Relaxed structures from a DFT study of one Fe atom on free-standing monolayer 1H-WSe2 with a vacancy of one W and three of its Se neighbours (cut from the upper face)

They can include metastable forms and reference structures, such as a clean host or a free molecule. Learned potentials proposed many of the starting structures, and made any amorphous part.

A slab (FeSe51W26), relaxed in r2SCAN+rVV10:
78
Lattice="14.8463 8.5715 0 -14.8463 8.5715 0 0 0 17" pbc="T T F"
Se -1.556 16.155 6.702
Se 9.923 7.632 6.845
Se 11.584 10.452 6.84
Se -1.635 4.718 6.863
Se 1.693 4.739 6.868
Se 4.952 4.738 6.922
Se -3.296 7.598 6.928
Se 0.018 7.615 6.914
Se 3.322 7.625 6.929
Se 6.615 7.63 6.924
Se -11.563 10.373 6.926
Se -8.258 10.456 6.939
Se -4.939 10.459 6.927
Se -1.625 10.481 6.911
Se 1.667 10.499 6.93
Se 8.273 10.494 6.942
Se -6.597 13.317 6.899
Se -3.262 13.312 6.853
Se 0.072 13.408 6.923
Se 0.104 1.69 6.96
Se -4.94 4.737 6.951
Se -8.264 4.78 6.984
Se -9.989 7.61 6.969
Se -6.618 7.603 6.962
Se 4.957 10.511 6.957
Se 3.272 13.431 6.96
W 11.682 8.495 8.426
Fe -0.183 16.952 8.419
W -1.562 2.779 8.459
W 1.638 2.86 8.511
W 0.021 5.663 8.542
W -4.905 14.293 8.517
W -1.666 14.404 8.456
W -9.935 5.741 8.648
W -6.583 5.701 8.631
W -3.259 5.675 8.582
W 3.303 5.699 8.582
W 6.613 5.71 8.575
W -8.282 8.566 8.618
W -4.94 8.56 8.602
W -1.638 8.567 8.576
W 1.664 8.577 8.586
W 4.968 8.579 8.599
W 8.301 8.569 8.569
W -9.914 11.411 8.595
W -6.589 11.424 8.584
W -3.271 11.442 8.567
W 6.622 11.433 8.624
W 9.971 11.382 8.589
W 0.007 11.457 8.578
W 3.288 11.472 8.61
W 1.646 14.417 8.634
W -11.656 8.518 8.652
Se 3.193 1.903 10.237
Se -1.581 4.632 10.191
Se 1.625 4.712 10.225
Se 4.959 4.757 10.248
Se -3.269 7.589 10.248
Se 0.01 7.579 10.221
Se 6.648 7.617 10.242
Se 10.055 7.616 10.166
Se 11.777 10.316 10.169
Se -4.922 10.492 10.246
Se -1.634 10.486 10.239
Se -6.548 13.355 10.217
Se -3.238 13.427 10.185
Se -0.064 13.448 10.202
Se 1.306 16.373 10.167
Se -4.89 4.714 10.261
Se -8.247 4.766 10.295
Se -6.597 7.622 10.277
Se 3.309 7.612 10.25
Se -9.971 7.663 10.298
Se -8.253 10.488 10.26
Se 1.638 10.494 10.254
Se 4.95 10.487 10.269
Se 8.315 10.451 10.26
Se 3.222 13.382 10.293

A slab (FeSe51W26), relaxed in r2SCAN+rVV10:
78
Lattice="14.8463 8.5715 0 -14.8463 8.5715 0 0 0 17" pbc="T T F"
Se 0.083 1.855 6.701
Se -3.254 1.898 6.841
Se -1.643 4.746 6.845
Se -4.946 4.744 6.942
Se 1.693 4.753 6.854
Se 4.963 4.751 6.911
Se -3.294 7.612 6.924
Se 0.021 7.639 6.899
Se 3.325 7.632 6.928
Se 6.624 7.64 6.929
Se 9.949 7.641 6.864
Se -11.57 10.39 6.923
Se -8.253 10.462 6.93
Se -4.937 10.466 6.93
Se -1.622 10.498 6.922
Se 1.668 10.508 6.94
Se -6.58 13.333 6.915
Se -3.252 13.32 6.869
Se 0.088 13.411 6.927
Se -8.266 4.779 6.985
Se -9.99 7.607 6.96
Se -6.618 7.607 6.957
Se 4.959 10.514 6.963
Se 8.28 10.494 6.951
Se 3.267 13.43 6.97
Se -1.405 16.22 6.962
Fe 0.08 0.269 8.42
W -1.51 2.792 8.426
W 1.545 2.825 8.457
W 0.022 5.685 8.517
W 11.665 8.548 8.46
W -4.887 14.306 8.542
W -1.652 14.306 8.512
W -4.865 2.83 8.59
W 4.934 2.85 8.578
W -9.933 5.746 8.648
W -6.584 5.704 8.624
W -3.265 5.682 8.569
W 3.308 5.696 8.568
W 6.614 5.719 8.576
W -11.656 8.522 8.634
W -8.285 8.572 8.61
W -4.94 8.563 8.599
W -1.633 8.573 8.576
W 1.664 8.578 8.585
W 4.969 8.582 8.603
W 8.308 8.569 8.583
W -6.59 11.426 8.587
W -3.279 11.445 8.583
W 6.623 11.434 8.632
W 0.013 11.464 8.596
W 3.293 11.473 8.618
W 1.647 14.419 8.652
Se -3.039 1.799 10.169
Se 3.174 1.916 10.202
Se -1.563 4.64 10.166
Se 1.605 4.674 10.185
Se 4.954 4.756 10.24
Se -3.267 7.59 10.242
Se 0.013 7.577 10.217
Se 3.305 7.6 10.246
Se 6.645 7.621 10.248
Se 10.05 7.637 10.192
Se -13.521 7.838 10.167
Se -1.635 10.483 10.248
Se -6.553 13.357 10.222
Se -3.262 13.392 10.226
Se -0.046 13.439 10.238
Se -4.888 4.729 10.261
Se -8.245 4.772 10.296
Se -6.602 7.625 10.27
Se -9.973 7.674 10.293
Se -8.264 10.49 10.254
Se -4.932 10.484 10.251
Se 1.643 10.487 10.261
Se 4.953 10.486 10.278
Se 8.325 10.462 10.262
Se 3.23 13.387 10.299

A slab (FeSe51W26), relaxed in r2SCAN+rVV10:
78
Lattice="14.8463 8.5715 0 -14.8463 8.5715 0 0 0 17" pbc="T T F"
Se 4.883 4.734 6.744
Se 8.24 4.776 6.708
Se 6.597 7.63 6.734
Se 9.968 7.679 6.711
Se -8.329 10.466 6.742
Se -4.957 10.491 6.727
Se -1.647 10.492 6.744
Se 8.258 10.494 6.749
Se -3.235 13.392 6.705
Se 3.035 1.804 6.834
Se -3.179 1.919 6.801
Se 1.558 4.645 6.837
Se -1.61 4.68 6.819
Se -8.298 4.79 6.783
Se -4.958 4.76 6.764
Se -10.055 7.642 6.812
Se -6.65 7.625 6.756
Se -3.309 7.605 6.758
Se -0.017 7.582 6.787
Se 3.262 7.594 6.762
Se 13.517 7.84 6.831
Se 1.63 10.487 6.756
Se 4.926 10.489 6.754
Se 0.041 13.443 6.767
Se 3.257 13.397 6.778
W 4.861 2.834 8.414
W -4.939 2.853 8.425
W -6.619 5.724 8.428
W -3.312 5.7 8.436
W 3.26 5.687 8.435
W 6.58 5.708 8.38
W 9.929 5.75 8.355
W 11.654 8.525 8.369
W -8.312 8.574 8.421
W -4.974 8.586 8.401
W -1.669 8.583 8.419
W 1.628 8.578 8.429
W 4.935 8.568 8.405
W 8.28 8.577 8.393
W -6.628 11.439 8.373
W 6.585 11.431 8.417
W -3.297 11.478 8.386
W -0.018 11.468 8.409
W 3.273 11.451 8.421
W -1.652 14.426 8.351
W -1.553 2.829 8.546
W -0.026 5.689 8.487
W -11.671 8.552 8.543
W 1.647 14.314 8.492
W 4.882 14.311 8.462
Fe -0.08 0.257 8.583
W 1.506 2.795 8.576
Se 8.262 4.784 10.019
Se 6.614 7.611 10.047
Se 9.986 7.611 10.043
Se -4.963 10.519 10.041
Se -3.272 13.436 10.034
Se 1.404 16.223 10.049
Se 4.941 4.748 10.062
Se -4.967 4.754 10.092
Se -1.697 4.756 10.149
Se -9.953 7.647 10.14
Se -6.628 7.644 10.075
Se -3.33 7.636 10.077
Se -0.025 7.643 10.105
Se 3.29 7.616 10.08
Se 11.564 10.393 10.08
Se -8.284 10.498 10.053
Se -1.673 10.513 10.065
Se 1.617 10.503 10.082
Se 4.932 10.471 10.074
Se 8.248 10.467 10.074
Se 3.247 13.325 10.136
Se 6.575 13.338 10.089
Se -0.092 13.417 10.077
Se 3.249 1.902 10.163
Se 1.638 4.749 10.159
Se -0.089 1.853 10.295

A slab (FeSe51W26), relaxed in r2SCAN+rVV10:
78
Lattice="14.8463 8.5715 0 -14.8463 8.5715 0 0 0 17" pbc="T T F"
Se 0.064 1.799 6.73
Se -3.277 1.892 6.815
Se -1.663 4.738 6.826
Se 1.669 4.751 6.831
Se 9.917 7.642 6.83
Se -3.277 13.322 6.834
Se -1.503 16.195 6.761
Se -4.963 4.74 6.928
Se 4.943 4.747 6.891
Se 8.24 4.756 6.882
Se -9.989 7.613 6.935
Se -6.628 7.605 6.938
Se -3.313 7.608 6.906
Se 0 7.632 6.879
Se 3.306 7.628 6.906
Se 6.603 7.635 6.907
Se -11.586 10.401 6.883
Se -8.269 10.459 6.907
Se -4.955 10.465 6.907
Se -1.641 10.489 6.891
Se 1.654 10.501 6.906
Se 4.947 10.505 6.937
Se 8.26 10.497 6.929
Se 0.048 13.4 6.88
Se 3.259 13.411 6.934
Se 6.567 13.35 6.962
Fe -0.142 0.118 8.364
W -1.532 2.784 8.406
W 1.544 2.828 8.43
W 11.671 8.514 8.41
W -1.67 14.378 8.436
W 0 5.678 8.5
W 3.285 5.693 8.547
W 9.931 5.732 8.505
W -3.29 11.45 8.549
W -4.883 2.82 8.57
W 4.912 2.844 8.552
W -6.603 5.707 8.607
W -3.282 5.679 8.554
W 6.596 5.714 8.554
W -11.66 8.551 8.588
W -8.295 8.57 8.588
W -4.955 8.566 8.581
W -1.651 8.573 8.553
W 1.643 8.58 8.559
W 4.951 8.578 8.581
W 8.289 8.572 8.556
W -6.61 11.428 8.561
W 6.602 11.434 8.608
W -0.007 11.464 8.552
W 3.277 11.467 8.587
W 4.889 14.318 8.619
W 1.608 14.387 8.587
Se -3.045 1.762 10.134
Se -1.585 4.633 10.149
Se 1.277 16.401 10.062
Se 3.146 1.914 10.187
Se -4.906 4.722 10.241
Se 1.588 4.676 10.166
Se 4.934 4.75 10.216
Se 8.279 4.787 10.196
Se -3.283 7.592 10.224
Se -0.007 7.578 10.195
Se 3.283 7.599 10.223
Se 6.63 7.617 10.225
Se 10.043 7.63 10.152
Se -8.283 10.489 10.232
Se -4.941 10.497 10.224
Se -1.648 10.492 10.216
Se 1.621 10.497 10.231
Se 8.305 10.458 10.241
Se -3.256 13.423 10.171
Se -0.082 13.454 10.191
Se -8.27 4.773 10.27
Se -6.616 7.628 10.254
Se -9.999 7.677 10.262
Se 4.932 10.484 10.254
Se 3.197 13.388 10.261

A slab (FeSe51W26), relaxed in r2SCAN+rVV10:
78
Lattice="14.8463 8.5715 0 -14.8463 8.5715 0 0 0 17" pbc="T T F"
Se -1.655 4.86 6.725
Se 9.811 7.574 6.725
Se -3.268 1.887 6.792
Se 1.679 4.772 6.816
Se -3.293 13.302 6.816
Se 0.055 1.788 6.88
Se -4.955 4.724 6.917
Se 4.931 4.736 6.885
Se -9.957 7.597 6.933
Se -6.617 7.591 6.933
Se -3.318 7.634 6.89
Se 3.307 7.639 6.894
Se 6.575 7.628 6.89
Se 0.014 7.671 6.866
Se -11.579 10.394 6.883
Se -8.276 10.442 6.907
Se -4.962 10.459 6.894
Se -1.636 10.504 6.885
Se 1.665 10.517 6.907
Se 4.964 10.506 6.933
Se 8.278 10.5 6.917
Se -6.636 13.295 6.866
Se 0.056 13.402 6.883
Se 3.289 13.396 6.933
Se -1.521 16.201 6.88
Se -8.262 4.77 6.972
W -1.527 2.988 8.345
W 11.495 8.4 8.346
W -4.838 2.793 8.534
W 1.597 2.897 8.452
W -3.268 5.693 8.525
W -0.001 5.711 8.476
W 3.281 5.71 8.542
W 6.583 5.706 8.538
W 9.9 5.716 8.476
W -1.65 8.589 8.538
W 8.282 8.555 8.525
W -3.305 11.446 8.542
W -1.711 14.312 8.451
W 4.912 2.838 8.556
W -9.937 5.737 8.626
W -6.577 5.695 8.609
W -11.586 8.568 8.604
W -8.274 8.552 8.588
W -4.957 8.568 8.574
W 1.657 8.596 8.554
W 4.947 8.58 8.574
W -6.616 11.41 8.554
W 6.626 11.42 8.609
W -0.002 11.469 8.556
W 3.302 11.461 8.588
W 1.633 14.321 8.604
Fe -0.882 0.509 8.69
Se -13.701 7.91 9.642
Se -2.801 1.618 10.078
Se 3.155 1.938 10.203
Se -4.863 4.689 10.219
Se -1.586 4.709 10.154
Se 1.584 4.734 10.175
Se 4.932 4.754 10.21
Se 8.26 4.771 10.179
Se -3.281 7.598 10.206
Se -0.002 7.604 10.179
Se 3.287 7.61 10.222
Se 6.625 7.614 10.206
Se 9.975 7.591 10.154
Se 8.354 10.438 10.219
Se -8.278 10.48 10.229
Se -4.947 10.491 10.222
Se -1.651 10.495 10.21
Se 1.631 10.501 10.229
Se -3.307 13.404 10.175
Se -0.101 13.441 10.203
Se -8.244 4.759 10.273
Se -6.596 7.614 10.257
Se -9.966 7.669 10.275
Se 4.954 10.476 10.257
Se 3.221 13.367 10.275

A slab (FeSe51W26), relaxed in r2SCAN+rVV10:
78
Lattice="14.8463 8.5715 0 -14.8463 8.5715 0 0 0 17" pbc="T T F"
Se 0 1.893 6.681
Se 13.207 7.624 6.681
Se -13.272 7.662 6.82
Se -3.28 1.894 6.88
Se 3.288 1.902 6.884
Se -1.664 4.773 6.896
Se 1.666 4.762 6.898
Se -9.889 7.629 6.905
Se 9.881 7.626 6.896
Se -3.292 13.319 6.898
Se -0.003 13.344 6.883
Se 3.295 13.321 6.904
Se -4.942 4.742 6.993
Se 4.943 4.744 6.987
Se -8.234 4.753 6.988
Se -6.594 7.615 7.002
Se -3.299 7.625 6.998
Se 0.003 7.646 6.973
Se 3.3 7.624 6.998
Se 6.594 7.615 6.998
Se -8.269 10.474 6.992
Se -4.953 10.473 6.997
Se -1.637 10.49 6.986
Se 1.641 10.496 6.991
Se 4.955 10.473 7.002
Se 8.269 10.48 6.993
Se -6.62 13.318 6.974
Fe -0.132 0.076 8.2
W -1.508 2.804 8.453
W 1.519 2.795 8.458
W -11.623 8.529 8.476
W 11.664 8.477 8.453
W -1.66 14.429 8.456
W 1.648 14.372 8.474
W -4.878 2.816 8.632
W 4.888 2.828 8.633
W -9.936 5.736 8.595
W -3.279 5.686 8.633
W 0.001 5.681 8.577
W 3.28 5.684 8.631
W -8.281 8.563 8.64
W 8.283 8.568 8.633
W -3.283 11.46 8.631
W -0.005 11.495 8.632
W 3.29 11.461 8.64
W -4.919 14.301 8.577
W -6.588 5.704 8.66
W 6.592 5.701 8.654
W -4.947 8.573 8.668
W -1.642 8.584 8.653
W 1.645 8.583 8.655
W 4.949 8.569 8.669
W -6.611 11.426 8.655
W 6.612 11.424 8.66
Se -3.02 1.745 10.166
Se 3.048 1.778 10.194
Se -1.58 4.628 10.218
Se 1.58 4.625 10.221
Se -10.033 7.634 10.24
Se 10.049 7.626 10.218
Se 3.217 13.443 10.239
Se -3.215 13.461 10.221
Se -0.016 13.613 10.193
Se -4.907 4.717 10.307
Se 4.914 4.724 10.308
Se -8.283 4.782 10.295
Se 8.287 4.783 10.289
Se -6.621 7.617 10.319
Se -3.28 7.596 10.313
Se 0.001 7.575 10.289
Se 3.282 7.592 10.315
Se 6.628 7.614 10.314
Se -8.3 10.466 10.307
Se -4.934 10.505 10.315
Se -1.635 10.525 10.307
Se 1.632 10.526 10.307
Se 4.939 10.497 10.319
Se 8.308 10.462 10.307
